Relaxed structures: Pnma IrGe(001) on P42/nmc HfO2(001)

2 cells of IrGe(001) on 3 of HfO2(001), with [010] along [100]; the film is strained by +0.4% and −3.8% in the plane and +1.9% along its normal. The learned potential PET-MAD placed the film on the substrate, for up to three pairs of terminations. DFT then relaxed up to 6 Å on each side of the interface, with the rest of the substrate held and the rest of the film rigid, and the same atoms of each slab alone.

The interface (16 Ge, 21 Hf, 16 Ir and 42 O atoms), relaxed in r2SCAN+rVV10:
95
Lattice="3.5642 0 0 0 10.6927 0 0 0 44.8" pbc="T T F"
O 1.755 0.008 7.165
O 1.755 3.572 7.165
O 1.755 7.136 7.165
Hf 1.76 1.789 8.109
Hf 1.76 5.354 8.109
Hf 1.76 8.918 8.109
O 3.543 1.791 9.042
O 3.543 5.355 9.042
O 3.543 8.92 9.042
O 1.761 0.007 9.774
O 1.761 3.571 9.774
O 1.761 7.135 9.774
Hf 3.541 0.001 10.747
Hf 3.541 3.565 10.747
Hf 3.541 7.129 10.747
O 3.56 1.783 11.746
O 3.56 5.347 11.746
O 3.56 8.911 11.746
O 1.784 0 12.343
O 1.784 3.564 12.343
O 1.784 7.129 12.343
Hf 1.782 1.782 13.357
Hf 1.782 5.346 13.357
Hf 1.782 8.911 13.357
O 0 1.782 14.395
O 0 5.346 14.395
O 0 8.911 14.395
O 1.782 0 14.895
O 1.782 3.564 14.895
O 1.782 7.128 14.895
Hf 0 0 15.933
Hf 0 3.564 15.933
Hf 0 7.128 15.933
O 0 1.782 16.971
O 0 5.346 16.971
O 0 8.911 16.971
O 1.782 0 17.471
O 1.782 3.564 17.471
O 1.782 7.128 17.471
Hf 1.782 1.782 18.509
Hf 1.782 5.346 18.509
Hf 1.782 8.911 18.509
O 0.002 1.83 19.533
O 0.003 5.336 19.524
O 3.559 8.94 19.526
O 1.807 0.057 20.104
O 1.789 3.58 20.133
O 1.822 7.13 20.054
Hf 3.563 0.02 21.117
Hf 3.546 3.566 21.092
Hf 0.017 7.152 21.073
O 0.469 8.934 21.99
O 0.25 1.814 22.107
O 0.265 5.339 22.056
O 2.232 7.183 22.737
O 2.226 10.671 22.853
O 2.225 3.577 22.959
Hf 1.689 8.892 23.743
Hf 2.492 1.779 23.842
Hf 2.532 5.406 23.765
O 0.735 6.096 24.478
O 0.692 1.198 24.59
O 3.47 8.851 24.663
Ge 0.816 0.406 26.311
Ge 0.773 5.679 26.316
Ir 2.558 4.023 26.559
Ir 2.604 9.479 26.769
Ir 2.587 1.575 27.409
Ir 2.557 6.78 27.498
Ge 0.791 3.137 28.206
Ge 0.819 8.421 28.151
Ge 2.547 10.464 29.139
Ge 2.559 5.222 29.296
Ir 0.77 1.455 30.012
Ir 0.773 6.827 30.046
Ir 0.775 4.125 30.505
Ir 0.766 9.494 30.512
Ge 2.555 2.48 31.372
Ge 2.555 7.826 31.372
Ge 0.773 0.451 32.363
Ge 0.773 5.797 32.363
Ir 2.555 4.135 33.204
Ir 2.555 9.481 33.204
Ir 2.553 1.464 33.723
Ir 2.553 6.81 33.723
Ge 0.772 3.093 34.568
Ge 0.772 8.44 34.568
Ge 2.555 5.172 35.536
Ge 2.555 10.518 35.536
Ir 0.771 1.423 36.389
Ir 0.771 6.769 36.389
Ir 0.771 4.135 36.845
Ir 0.771 9.481 36.845
Ge 2.555 2.541 37.579
Ge 2.555 7.887 37.579

The strained slab of Pnma IrGe(001) alone (16 Ge and 16 Ir atoms), relaxed in r2SCAN+rVV10:
32
Lattice="3.5642 0 0 0 10.6927 0 0 0 25.6" pbc="T T F"
Ge 0.841 0.295 7.085
Ge 0.841 5.642 7.085
Ir 2.623 4.075 7.837
Ir 2.623 9.421 7.837
Ir 2.623 1.456 8.274
Ir 2.623 6.802 8.274
Ge 0.841 3.024 9.142
Ge 0.841 8.37 9.142
Ge 2.623 5.11 10.108
Ge 2.623 10.456 10.108
Ir 0.841 1.379 10.952
Ir 0.841 6.725 10.952
Ir 0.841 4.057 11.459
Ir 0.841 9.403 11.459
Ge 2.623 2.409 12.306
Ge 2.623 7.755 12.306
Ge 0.841 0.379 13.297
Ge 0.841 5.726 13.297
Ir 2.623 4.064 14.138
Ir 2.623 9.41 14.138
Ir 2.621 1.393 14.657
Ir 2.621 6.739 14.657
Ge 0.84 3.022 15.502
Ge 0.84 8.368 15.502
Ge 2.623 5.101 16.47
Ge 2.623 10.447 16.47
Ir 0.839 1.352 17.323
Ir 0.839 6.698 17.323
Ir 0.839 4.064 17.779
Ir 0.839 9.41 17.779
Ge 2.623 2.47 18.513
Ge 2.623 7.816 18.513
